Relaxed structures from a DFT study of interstitial H near the interface of SiO2 on Si0.5Ge0.5(001) strained to Si

They can include metastable forms and reference structures, such as a clean host or a free molecule. Learned potentials proposed many of the starting structures, and made any amorphous part.

A periodic cell (Ge88H13O138Si178, charge +1), relaxed in HSE06:
417
Lattice="10.8886 10.8886 0 -10.8886 10.8886 0 0.5626 0.159 30.5215" pbc="T T T"
O -8.03 8.16 0.139
O 2.865 8.163 0.148
O -2.508 2.67 0.267
O -2.525 13.562 0.271
Si 1.7 7.083 0.601
Si -6.956 9.316 0.631
Si 3.94 9.318 0.64
Si -6.486 15.044 0.645
Si 4.401 15.044 0.632
Si 1.694 17.969 0.592
Si -9.558 12.099 0.71
Si 1.324 12.114 0.715
Si -1.431 3.778 0.846
Si -3.38 7.338 0.776
Si -1.747 9.104 0.752
Si -3.607 12.425 0.773
Si 7.292 12.429 0.776
Si -1.453 14.675 0.849
Si -3.381 18.233 0.786
Si -1.746 19.997 0.756
Si 2.817 5.409 1.887
Ge -5.266 8.221 1.941
Si 2.813 16.295 1.877
Si -2.566 5.489 2.011
Ge 0.135 8.227 1.97
Ge 5.623 8.224 1.954
Si -8.078 10.859 2.022
Si 2.812 10.87 2.018
Ge 5.714 13.678 2.047
Si -2.58 16.38 2.022
Ge 0.133 19.111 1.969
Si -2.6 10.819 2.124
Si 8.291 10.823 2.131
Ge -5.183 13.666 2.054
Ge 0.126 2.624 2.167
Ge 0.117 13.528 2.166
Ge -6.678 6.77 3.316
Ge 4.212 6.772 3.327
Si 1.547 4.076 3.389
Ge -1.171 6.79 3.439
Si -9.4 9.536 3.436
Si 1.492 9.544 3.433
Ge -6.679 12.268 3.374
Ge 4.217 12.277 3.368
Si 1.544 14.971 3.389
Ge -1.175 17.678 3.443
Si -3.87 4.15 3.469
Si -4.006 9.548 3.478
Si 6.885 9.552 3.486
Si -3.882 15.036 3.473
Ge -1.258 12.163 3.557
Ge 9.635 12.16 3.565
Ge 0.184 5.388 4.847
Si -8.014 8.169 4.758
Si -2.585 8.191 4.798
Si 2.873 8.175 4.759
Si -8.005 13.65 4.802
Si 2.885 13.654 4.797
Ge -5.328 16.32 4.838
Ge 0.182 16.278 4.85
Ge 5.565 16.322 4.829
Si -2.584 19.081 4.804
Si -2.569 2.763 4.858
Ge 0.15 10.809 4.925
Ge -5.35 10.891 4.869
Ge 5.537 10.898 4.87
Si -2.573 13.65 4.857
Ge 0.152 21.692 4.93
Ge -3.91 6.817 6.227
Ge 1.573 6.802 6.221
Si -6.731 9.512 6.217
Si 4.158 9.516 6.218
Ge -9.338 12.26 6.234
Ge 1.551 12.263 6.229
Si -6.695 14.975 6.238
Si -1.224 14.955 6.25
Si 4.197 14.978 6.232
Ge -3.911 17.705 6.23
Ge 1.573 17.69 6.223
Si -1.221 4.068 6.251
Si -1.277 9.489 6.267
Ge -3.923 12.272 6.251
Ge 6.968 12.275 6.252
Si -1.276 20.377 6.273
Si -2.577 5.404 7.622
Ge -5.314 8.21 7.63
Ge 0.144 8.164 7.633
Ge 5.573 8.211 7.631
Si -8.039 10.848 7.636
Si 2.848 10.851 7.635
Ge 5.584 13.661 7.65
Si -2.577 16.291 7.624
Ge 0.147 19.052 7.636
Ge 0.155 2.739 7.662
Si 2.876 5.417 7.655
Si -2.593 10.86 7.651
Si 8.296 10.863 7.653
Ge 0.154 13.628 7.661
Ge -5.306 13.657 7.651
Si 2.88 16.306 7.653
Ge -1.239 6.769 9.035
Si -3.938 9.54 9.049
Si 1.511 9.518 9.036
Si 6.95 9.541 9.049
Ge -6.704 12.248 9.019
Ge 4.185 12.251 9.017
Si -3.9 14.974 9.049
Si 1.55 14.96 9.048
Si 6.99 14.978 9.05
Ge -1.237 17.656 9.034
Si 1.514 20.406 9.038
Si 1.548 4.072 9.051
Ge 4.205 6.813 9.066
Ge -1.255 12.24 9.069
Ge 9.634 12.242 9.072
Ge 4.207 17.701 9.066
Si -2.594 8.166 10.4
Si 8.297 8.167 10.397
Ge -5.329 10.89 10.447
Ge 5.56 10.893 10.445
Si -8.004 13.63 10.449
Si 2.885 13.631 10.449
Ge 0.155 16.271 10.45
Ge 0.152 5.383 10.451
Si 2.846 8.208 10.457
Ge 0.142 10.836 10.466
Si -2.59 13.641 10.476
Si 8.3 13.645 10.477
Ge -5.275 16.303 10.462
Ge 5.615 16.306 10.465
Si 2.849 19.096 10.458
Ge 0.145 21.727 10.466
Si -1.291 9.483 11.809
Si 9.601 9.483 11.806
Si 4.164 9.579 11.845
Ge 1.564 12.233 11.848
Si -1.227 4.072 11.877
Si 4.224 4.073 11.854
Ge -3.88 6.808 11.874
Ge 1.541 6.774 11.854
Si -6.723 9.577 11.85
Ge -9.323 12.234 11.852
Ge -3.973 12.285 11.883
Ge 6.916 12.289 11.882
Si -1.225 14.957 11.871
Si 4.225 14.963 11.854
Ge -3.879 17.694 11.866
Ge 1.545 17.661 11.855
Ge 0.178 2.721 13.249
Ge 0.064 8.118 13.211
Ge -5.315 8.241 13.194
Ge 5.575 8.241 13.183
Si -2.661 10.797 13.178
Si 8.234 10.802 13.171
Ge 0.176 13.607 13.246
Ge 0.071 19.01 13.207
Si -2.543 5.412 13.29
Si 2.918 5.403 13.255
Si -8.02 10.885 13.327
Si 2.867 10.884 13.323
Si -2.541 16.299 13.281
Si 2.921 16.292 13.258
Ge -5.339 13.679 13.37
Ge 5.552 13.685 13.37
Ge -1.275 12.133 14.501
Ge 9.616 12.134 14.503
Si 1.595 4.059 14.64
Ge 4.259 6.856 14.619
Si 1.458 9.447 14.552
Si 6.912 9.534 14.645
Si 1.595 14.943 14.635
Ge 4.261 17.739 14.63
Si 1.465 20.332 14.557
Si -3.979 9.532 14.66
Si -3.865 15.025 14.723
Si 7.017 15.031 14.734
Ge -1.242 17.664 14.75
Ge -1.25 6.78 14.763
Ge -6.721 12.281 14.832
Ge 4.161 12.288 14.822
Si 0.049 10.719 15.865
Si 0.056 21.61 15.865
Si 2.794 8.167 15.969
Si -2.514 13.542 15.952
Si 8.376 13.544 15.951
Si 2.799 19.056 15.979
Ge 0.249 5.373 16.071
Ge -5.073 5.707 16.118
Ge 5.814 5.701 16.097
Si -2.64 8.231 16.082
Si 8.265 8.241 16.059
Ge 0.251 16.261 16.063
Si 3.012 2.99 16.224
Ge -5.267 10.875 16.176
Ge 5.628 10.886 16.154
Si 3.007 13.879 16.223
O 1.085 0.877 16.594
O 1.076 11.765 16.594
Si -0.81 3.605 17.23
Si -0.812 14.5 17.225
Si 3.982 9.613 17.339
Si 4.231 4.601 17.352
Si 1.827 6.568 17.384
Si -6.903 9.596 17.37
Si -1.46 9.747 17.358
Si 9.435 9.75 17.357
Si -3.569 12.053 17.409
Si 7.321 12.053 17.401
Si 4.227 15.487 17.357
Si 1.824 17.454 17.383
Si 0.803 2.005 17.719
O 2.292 2.661 17.716
Ge 6.945 7.174 17.742
Si 0.796 12.893 17.72
O 2.287 13.543 17.714
Ge -3.948 7.168 17.779
O 3.076 5.64 17.908
O -2.469 10.934 17.906
O 8.415 10.929 17.901
O 3.065 16.521 17.906
H -7.81 10.554 18.059
H 3.089 10.559 18.06
H -1.246 4.009 18.579
O -5.863 14.877 18.64
H -1.252 14.921 18.568
O 5.012 14.856 18.637
O 1.105 7.188 18.707
O -0.897 8.942 18.677
O -4.067 12.914 18.709
O 6.807 12.894 18.701
O 1.08 18.063 18.698
O -0.906 19.833 18.681
Si 5.352 8.557 18.846
Si -5.547 8.54 18.901
O 0.342 1.228 19.063
O 0.324 12.115 19.057
O -3.35 4.461 19.442
Si -0.258 7.654 19.428
Si -4.558 14.295 19.379
Si 6.316 14.277 19.38
Si -0.251 18.561 19.445
O -1.293 6.399 19.473
O -3.343 15.377 19.463
O -1.313 17.323 19.545
Si -2.892 16.935 19.634
Si -2.876 6.012 19.657
O -4.945 9.834 19.742
O 5.941 9.815 19.744
O 4.751 7.515 20.013
O -6.118 7.522 20.062
Si 0.064 1.24 20.643
Si 0.036 12.121 20.637
O 0.161 8.127 20.921
O 5.841 13.942 20.872
O -5.028 13.992 20.885
O 0.195 19.049 20.919
O -1.552 12.057 21.004
O 9.369 12.07 21.02
O 0.7 2.609 21.197
O -3.134 6.321 21.244
Si -5.242 10.395 21.232
Si 5.691 10.386 21.235
O 0.702 10.764 21.241
O 0.667 13.478 21.206
O -3.25 17.275 21.23
O -10.145 10.791 21.267
O 4.673 11.622 21.346
O -6.234 11.671 21.283
O 3.259 13.794 21.539
O -7.595 13.886 21.545
Si 4.516 7.701 21.576
Si -6.308 7.668 21.665
Si -6.15 13.215 21.733
O 7.09 10.853 21.843
Si 4.727 13.195 21.756
Si 0.042 9.427 21.871
O -3.847 10.889 21.855
O 1.623 15.83 21.908
Si 0.094 20.332 21.891
O 1.615 4.934 22.044
O 3.033 7.257 21.997
O 3.061 18.14 22.016
Si 1.812 3.303 22.114
O 5.022 9.134 22.076
O -5.961 9.204 22.066
O -1.533 9.699 22.137
Si -2.29 11.128 22.117
Si 8.639 11.134 22.131
Si 1.793 14.212 22.087
O 9.404 9.713 22.153
O 5.425 6.547 22.476
O -5.332 6.702 22.506
Si -3.843 6.117 22.689
Si -3.82 16.959 22.688
Si 2.35 16.941 22.83
Si 2.309 6.104 22.881
H 4.728 5.978 23.018
O -3.895 4.559 23.144
O -3.912 15.423 23.145
O 0.794 9.139 23.265
O -5.657 13.396 23.271
O 5.238 13.403 23.277
O 0.827 20.035 23.29
O 1.587 2.728 23.597
O 3.614 5.408 23.646
O -2.139 11.833 23.554
O 8.754 11.842 23.566
O 1.526 13.71 23.594
O 3.491 16.12 23.625
O -3.112 6.954 23.869
O 1.344 17.554 23.928
O -3.257 17.855 23.888
O 1.384 6.721 24.016
Si -4.665 14.339 24.121
Si 6.22 14.389 24.106
H 1.974 14.128 24.335
H 1.979 3.145 24.367
Si 0.657 18.918 24.441
Si 0.68 8.11 24.495
O -0.9 18.599 24.65
O -0.836 7.773 24.824
O 7.235 13.461 24.947
Si -2.763 12.072 25.013
Si 8.11 12.107 25.013
O -3.649 13.434 24.959
Si 3.956 5.121 25.239
Si -2.282 7.223 25.229
O -5.539 15.223 25.162
O 5.348 15.233 25.173
Si 3.935 15.998 25.162
Si -2.308 18.117 25.204
O -3.68 10.796 25.436
O 7.198 10.822 25.439
O 2.725 4.231 25.772
O 1.418 8.7 25.777
O 2.756 15.101 25.826
O 4.069 17.458 25.819
O 1.278 19.442 25.815
O 4.103 6.558 25.911
O -2.126 5.821 26.033
O -1.532 12.319 26.021
O 9.34 12.338 26.031
O -2.166 16.718 26.012
O -2.938 8.362 26.181
O 7.981 8.393 26.153
O -5.449 8.834 26.219
O 5.467 8.828 26.231
H -8.128 10.552 26.282
Si -4.007 9.554 26.436
Si 6.903 9.576 26.437
H 2.884 10.649 26.429
O 0.782 2.686 26.658
O 0.79 13.563 26.676
Si -6.341 7.66 26.913
Si 2.107 20.291 26.917
Si 4.583 7.688 26.983
Si 2.18 9.482 26.969
Si 2.043 3.578 27.11
Si -0.705 13.121 27.147
Si 2.064 14.444 27.13
Si -0.711 2.238 27.156
O -1.494 3.621 27.498
Si -1.891 5.198 27.51
O -7.65 8.39 27.525
O -1.508 14.504 27.456
Si -1.883 16.084 27.484
O 3.272 8.42 27.574
O 3.165 13.504 27.835
O -7.714 13.555 27.797
O -3.984 10.191 27.928
O 6.933 10.183 27.938
O -5.56 15.089 27.924
O 5.326 15.05 27.926
O -5.475 6.841 28.019
O 1.637 4.792 28.071
O 5.455 6.874 28.08
O 1.106 9.97 28.071
O 1.653 15.639 28.12
O -0.653 16.922 28.148
O 1.091 20.833 28.053
O -0.679 6.042 28.207
O -3.265 5.374 28.33
O -5.482 12.382 28.279
O 5.417 12.355 28.281
O -3.241 16.265 28.332
O -0.509 1.185 28.372
O -0.528 12.077 28.377
Si 4.603 13.726 28.532
Si -6.286 13.757 28.526
Si -4.817 16.363 28.631
Si 6.04 16.351 28.601
Si -4.724 11.14 29.012
Si 6.184 11.13 29.021
Si 0.604 5.539 29.068
Si 0.135 10.771 29.09
Si 11.031 10.756 29.079
Si 0.603 16.422 29.058
O -0.968 9.746 29.693
O 9.917 9.749 29.697
O 1.442 6.712 29.79
O -5.792 10.239 29.83
O 5.12 10.218 29.833
O 1.426 17.605 29.785
H -3.108 7.255 29.868
H -3.107 18.152 29.877
O -3.629 11.807 29.983
O 7.275 11.801 29.991
O 0.041 4.47 30.123
O -6.482 14.082 30.096
O 4.425 14.051 30.107
O -0.013 15.387 30.116
H 2.497 2.242 30.227
H 2.486 13.142 30.228
O -5.079 16.27 30.227
O 5.774 16.283 30.202
O -9.919 11.206 30.384
O 0.948 11.224 30.401

A periodic cell (Ge88H13O138Si178, net moment 1 μB), relaxed in HSE06:
417
Lattice="10.8886 10.8886 0 -10.8886 10.8886 0 0.5626 0.159 30.5215" pbc="T T T"
O -8.021 8.155 0.154
O 2.863 8.155 0.158
O -2.515 2.666 0.277
O -2.514 13.554 0.276
Si 1.699 7.075 0.604
Si -6.946 9.311 0.64
Si 3.937 9.312 0.646
Si -6.481 15.038 0.636
Si 4.407 15.036 0.629
Si 1.704 17.963 0.602
Si -9.561 12.103 0.708
Si 1.326 12.101 0.712
Si -3.378 7.335 0.784
Si -1.743 9.1 0.758
Si -3.6 12.419 0.775
Si 7.288 12.422 0.782
Si -3.378 18.228 0.781
Si -1.741 19.992 0.751
Si -1.442 3.777 0.855
Si -1.442 14.664 0.859
Si 2.819 5.399 1.883
Si 2.82 16.285 1.881
Si -2.574 5.485 2.023
Ge -5.263 8.216 1.953
Ge 0.136 8.22 1.976
Ge 5.626 8.217 1.953
Si -8.077 10.861 2.018
Si 2.809 10.861 2.025
Si -2.574 16.376 2.02
Ge 0.137 19.108 1.97
Si -2.598 10.814 2.131
Si 8.294 10.815 2.13
Ge -5.176 13.667 2.051
Ge 5.711 13.671 2.052
Ge 0.122 2.622 2.17
Ge 0.121 13.509 2.174
Ge -6.677 6.763 3.322
Ge 4.212 6.765 3.324
Si 1.546 4.073 3.39
Ge -1.173 6.786 3.446
Si -9.397 9.537 3.434
Si 1.489 9.537 3.441
Ge -6.675 12.269 3.37
Ge 4.213 12.271 3.371
Si 1.547 14.961 3.39
Ge -1.172 17.676 3.442
Si -3.876 4.145 3.476
Si -4.003 9.545 3.485
Si 6.887 9.546 3.484
Si -3.876 15.033 3.474
Ge -1.257 12.154 3.567
Ge 9.634 12.155 3.565
Ge 0.184 5.384 4.85
Si -8.013 8.168 4.757
Si -2.584 8.188 4.805
Si 2.875 8.168 4.76
Si -8.003 13.648 4.801
Si 2.885 13.649 4.803
Ge -5.326 16.317 4.837
Ge 0.184 16.273 4.848
Ge 5.563 16.317 4.838
Si -2.583 19.076 4.804
Si -2.57 2.758 4.86
Ge 0.15 10.801 4.934
Ge -5.351 10.891 4.87
Ge 5.539 10.892 4.869
Si -2.57 13.648 4.86
Ge 0.153 21.69 4.93
Ge -3.911 6.813 6.232
Ge 1.573 6.799 6.223
Si -6.731 9.51 6.217
Si 4.159 9.511 6.218
Ge -9.337 12.258 6.233
Ge 1.551 12.259 6.234
Si -6.694 14.973 6.237
Si 4.195 14.973 6.238
Ge -3.91 17.702 6.231
Ge 1.573 17.688 6.222
Si -1.222 4.064 6.252
Si -1.277 9.485 6.275
Ge -3.923 12.271 6.252
Ge 6.966 12.271 6.253
Si -1.221 14.954 6.251
Si -1.276 20.374 6.273
Si -2.577 5.401 7.625
Ge -5.316 8.209 7.632
Ge 0.146 8.16 7.637
Ge 5.574 8.209 7.632
Si -8.039 10.846 7.635
Si 2.849 10.847 7.636
Si -2.576 16.29 7.624
Ge 0.147 19.049 7.636
Ge 0.155 2.736 7.663
Si 2.878 5.415 7.655
Si -2.594 10.86 7.653
Si 8.296 10.86 7.653
Ge 0.155 13.626 7.664
Ge -5.306 13.657 7.652
Ge 5.583 13.657 7.652
Si 2.878 16.305 7.655
Ge -1.238 6.766 9.037
Si -3.94 9.54 9.05
Si 1.513 9.516 9.038
Si 6.95 9.54 9.05
Ge -6.704 12.247 9.018
Ge 4.185 12.248 9.019
Ge -1.237 17.655 9.036
Si 1.513 20.405 9.037
Si 1.548 4.071 9.05
Ge 4.206 6.811 9.068
Ge -1.255 12.24 9.071
Ge 9.634 12.239 9.072
Si -3.9 14.975 9.05
Si 1.548 14.961 9.05
Si 6.989 14.974 9.05
Ge 4.206 17.7 9.068
Si -2.594 8.166 10.398
Si 8.297 8.166 10.399
Ge -5.329 10.892 10.447
Ge 5.561 10.891 10.447
Si -8.005 13.629 10.449
Si 2.884 13.63 10.449
Ge 0.153 5.381 10.452
Si 2.847 8.207 10.458
Ge 0.143 10.837 10.467
Si -2.59 13.643 10.478
Si 8.299 13.643 10.478
Ge -5.274 16.303 10.464
Ge 0.154 16.271 10.452
Ge 5.614 16.304 10.464
Si 2.847 19.096 10.458
Ge 0.143 21.725 10.467
Si -1.291 9.483 11.806
Si 9.599 9.483 11.809
Si -6.725 9.578 11.847
Si 4.164 9.578 11.846
Ge 1.563 12.235 11.85
Si -1.229 4.071 11.874
Si 4.224 4.072 11.853
Ge -3.881 6.807 11.871
Ge 1.542 6.773 11.855
Ge -9.325 12.234 11.851
Ge -3.974 12.287 11.884
Ge 6.915 12.288 11.884
Si -1.228 14.96 11.873
Si 4.224 14.962 11.855
Ge -3.88 17.696 11.87
Ge 1.543 17.663 11.856
Ge 0.174 2.721 13.248
Ge 0.064 8.119 13.207
Ge -5.315 8.243 13.188
Ge 5.574 8.243 13.187
Si -2.659 10.8 13.174
Si 8.23 10.8 13.175
Ge 0.175 13.611 13.247
Ge 0.067 19.009 13.21
Si -2.544 5.412 13.287
Si 2.92 5.403 13.254
Si -8.021 10.886 13.325
Si 2.868 10.886 13.322
Si -2.542 16.301 13.286
Si 2.921 16.294 13.256
Ge -5.339 13.682 13.372
Ge 5.551 13.684 13.372
Si 1.46 9.447 14.548
Ge -1.277 12.137 14.501
Ge 9.611 12.137 14.503
Si 1.591 4.06 14.634
Ge 4.263 6.851 14.62
Si 1.592 14.95 14.635
Ge 4.262 17.743 14.624
Si 1.462 20.336 14.554
Si -3.979 9.534 14.653
Si 6.909 9.535 14.653
Si -3.871 15.032 14.729
Si 7.016 15.034 14.732
Ge -1.251 6.782 14.758
Ge -6.725 12.284 14.828
Ge 4.165 12.284 14.826
Ge -1.249 17.669 14.757
Si 0.053 10.723 15.86
Si 0.051 21.611 15.864
Si 2.797 8.167 15.961
Si -2.517 13.545 15.952
Si 8.369 13.545 15.953
Si 2.801 19.06 15.972
Ge 0.248 5.377 16.064
Ge -5.067 5.719 16.112
Ge 5.82 5.712 16.109
Si -2.64 8.236 16.075
Si 8.25 8.235 16.07
Ge 0.249 16.266 16.067
Si 3.006 2.993 16.218
Ge -5.268 10.877 16.167
Ge 5.619 10.877 16.168
Si 3.008 13.882 16.215
O 1.079 0.876 16.594
O 1.083 11.766 16.585
Si -0.812 3.612 17.22
Si -0.809 14.497 17.222
Si 4.23 4.601 17.345
Si 4.231 15.492 17.343
Si 1.828 6.572 17.375
Si -6.904 9.602 17.362
Si 3.98 9.594 17.351
Si 9.428 9.749 17.351
Si -1.457 9.752 17.351
Si -3.573 12.053 17.405
Si 7.314 12.054 17.409
Si 1.828 17.462 17.381
Si 0.795 2.01 17.717
O 2.285 2.661 17.707
Si 0.8 12.894 17.714
O 2.29 13.548 17.705
Ge -3.947 7.182 17.779
Ge 6.946 7.174 17.769
O 3.07 5.637 17.893
O -2.47 10.936 17.893
O 8.416 10.934 17.895
O 3.07 16.524 17.896
H -7.814 10.564 18.04
H 3.072 10.551 18.04
H -1.242 4.022 18.567
O -5.871 14.858 18.619
H -1.241 14.903 18.57
O 5.024 14.858 18.613
O 1.103 7.2 18.688
O -0.895 8.95 18.666
O -4.081 12.9 18.702
O 6.814 12.904 18.708
O 1.102 18.087 18.695
O -0.9 19.832 18.665
Si 5.34 8.545 18.88
Si -5.549 8.555 18.9
O 0.324 12.121 19.05
O 0.313 1.245 19.055
O -3.335 4.48 19.408
Si -0.247 7.671 19.427
Si -4.567 14.289 19.372
Si 6.329 14.298 19.37
O -3.342 15.359 19.413
Si -0.253 18.553 19.427
O -1.287 6.418 19.473
O -1.291 17.298 19.466
Si -2.869 16.906 19.648
Si -2.866 6.027 19.655
O -4.946 9.847 19.736
O 5.928 9.853 19.702
O 4.785 7.519 20.041
O -6.125 7.535 20.055
Si 0.033 1.257 20.64
Si 0.05 12.145 20.636
O 0.179 8.158 20.907
O -5.042 13.989 20.87
O 5.855 14.017 20.871
O 0.16 19.039 20.911
O -1.536 12.089 21.012
O 9.336 12.093 21.015
O 0.675 2.615 21.195
O -3.133 6.316 21.243
Si -5.232 10.41 21.231
Si 5.63 10.43 21.188
O -10.192 10.788 21.236
O 0.718 10.794 21.244
O 4.65 11.706 21.248
O 0.69 13.512 21.174
O -3.137 17.202 21.234
O -6.23 11.674 21.289
O -7.625 13.854 21.518
O 3.272 13.888 21.527
Si 4.583 7.685 21.642
Si -6.305 7.678 21.661
Si -6.166 13.228 21.734
Si 4.727 13.251 21.726
O -3.83 10.903 21.836
O 7.035 10.907 21.8
O 1.611 4.968 21.93
Si 0.062 9.45 21.867
O 1.599 15.876 21.917
Si 0.038 20.336 21.865
O 3.068 7.259 21.995
O 4.894 9.236 22.009
O 3.061 18.17 22.017
Si 1.796 3.349 22.083
O -5.93 9.205 22.066
O -1.519 9.717 22.111
O 9.345 9.717 22.102
Si -2.276 11.145 22.113
Si 8.585 11.144 22.105
Si 1.794 14.258 22.074
O -5.341 6.688 22.485
O 5.571 6.745 22.5
Si -3.849 6.113 22.686
Si -3.843 17.006 22.682
Si 2.356 6.079 22.836
Si 2.337 16.982 22.837
O -3.892 4.559 23.15
O -3.92 15.449 23.132
O 0.793 9.167 23.268
O -5.668 13.411 23.263
O 5.238 13.409 23.255
O 0.766 20.064 23.268
O 1.546 2.822 23.584
O 3.503 5.263 23.63
O -2.131 11.826 23.561
O 8.711 11.814 23.559
O 1.528 13.729 23.572
O 3.473 16.152 23.633
H 6.551 9.121 23.807
O 1.369 6.711 23.938
O -3.14 6.959 23.871
O 1.341 17.607 23.934
O -3.089 17.81 23.867
Si -4.678 14.384 24.097
Si 6.216 14.386 24.101
H 1.982 3.243 24.329
H 1.965 14.142 24.32
Si 0.687 8.079 24.451
Si 0.684 18.983 24.459
O -0.84 7.755 24.773
O -0.836 18.675 24.828
O -3.66 13.451 24.927
O 7.224 13.457 24.949
Si -2.78 12.097 25.004
Si 8.106 12.104 25.017
Si 3.943 5.121 25.166
Si -2.277 7.226 25.212
O -5.543 15.226 25.175
O 5.334 15.229 25.163
Si 3.927 16.005 25.163
Si -2.27 18.108 25.227
O -3.687 10.815 25.444
O 7.21 10.837 25.507
O 2.756 4.228 25.825
O 4.09 6.57 25.843
O 1.391 8.652 25.766
O 2.748 15.103 25.824
O 4.07 17.453 25.844
O 1.427 19.56 25.75
O -2.132 5.828 26.031
O -1.552 12.343 26.024
O 9.361 12.356 26
O -2.12 16.71 26.042
O -2.915 8.376 26.166
O 7.946 8.356 26.176
O -5.43 8.825 26.22
O 5.439 8.848 26.262
Si -3.992 9.559 26.428
H -8.017 10.634 26.419
H 2.858 10.607 26.409
Si 6.893 9.556 26.456
O 0.799 2.68 26.676
O 0.79 13.556 26.68
Si -6.322 7.659 26.926
Si 4.559 7.66 26.943
Si 2.159 9.435 26.948
Si -8.71 9.453 26.944
Si -0.699 2.238 27.141
Si 2.068 3.567 27.127
Si 2.063 14.441 27.127
Si -0.708 13.119 27.152
O -1.488 3.618 27.489
Si -1.879 5.196 27.499
O -1.491 14.502 27.503
Si -1.876 16.081 27.511
O -7.616 8.4 27.556
O 3.247 8.378 27.564
O -7.716 13.52 27.834
O 3.172 13.508 27.831
O -3.965 10.173 27.934
O -5.54 15.048 27.935
O 5.346 15.042 27.927
O -5.453 6.835 28.027
O 5.428 6.838 28.044
O 6.933 10.152 27.968
O 1.653 4.759 28.119
O 1.093 9.936 28.06
O 1.651 15.634 28.12
O 1.1 20.827 28.053
O -0.661 6.035 28.192
O -0.658 16.919 28.204
O -3.245 5.369 28.338
O 5.42 12.346 28.281
O -5.473 12.352 28.285
O -3.244 16.262 28.345
O -0.526 12.059 28.37
O 10.368 12.061 28.357
Si -6.278 13.728 28.532
Si 4.612 13.721 28.527
Si -4.827 16.347 28.613
Si 6.06 16.343 28.602
Si -4.706 11.121 29.014
Si 6.181 11.117 29.025
Si 0.608 5.53 29.072
Si 0.14 10.752 29.077
Si 11.033 10.756 29.068
Si 0.614 16.411 29.076
O -0.967 9.74 29.702
O 9.927 9.744 29.695
O 1.433 6.711 29.8
O -5.769 10.219 29.84
O 5.106 10.226 29.848
O 1.445 17.594 29.796
H -3.107 7.25 29.877
H -3.109 18.144 29.875
O -3.615 11.793 29.989
O 7.266 11.796 30.001
O 0.017 4.484 30.137
O 4.431 14.046 30.103
O -6.46 14.052 30.108
O 0.027 15.369 30.146
H 2.498 2.257 30.239
H 2.496 13.141 30.241
O -5.096 16.273 30.216
O 5.788 16.272 30.205
O -9.922 11.217 30.375
O 0.964 11.212 30.384
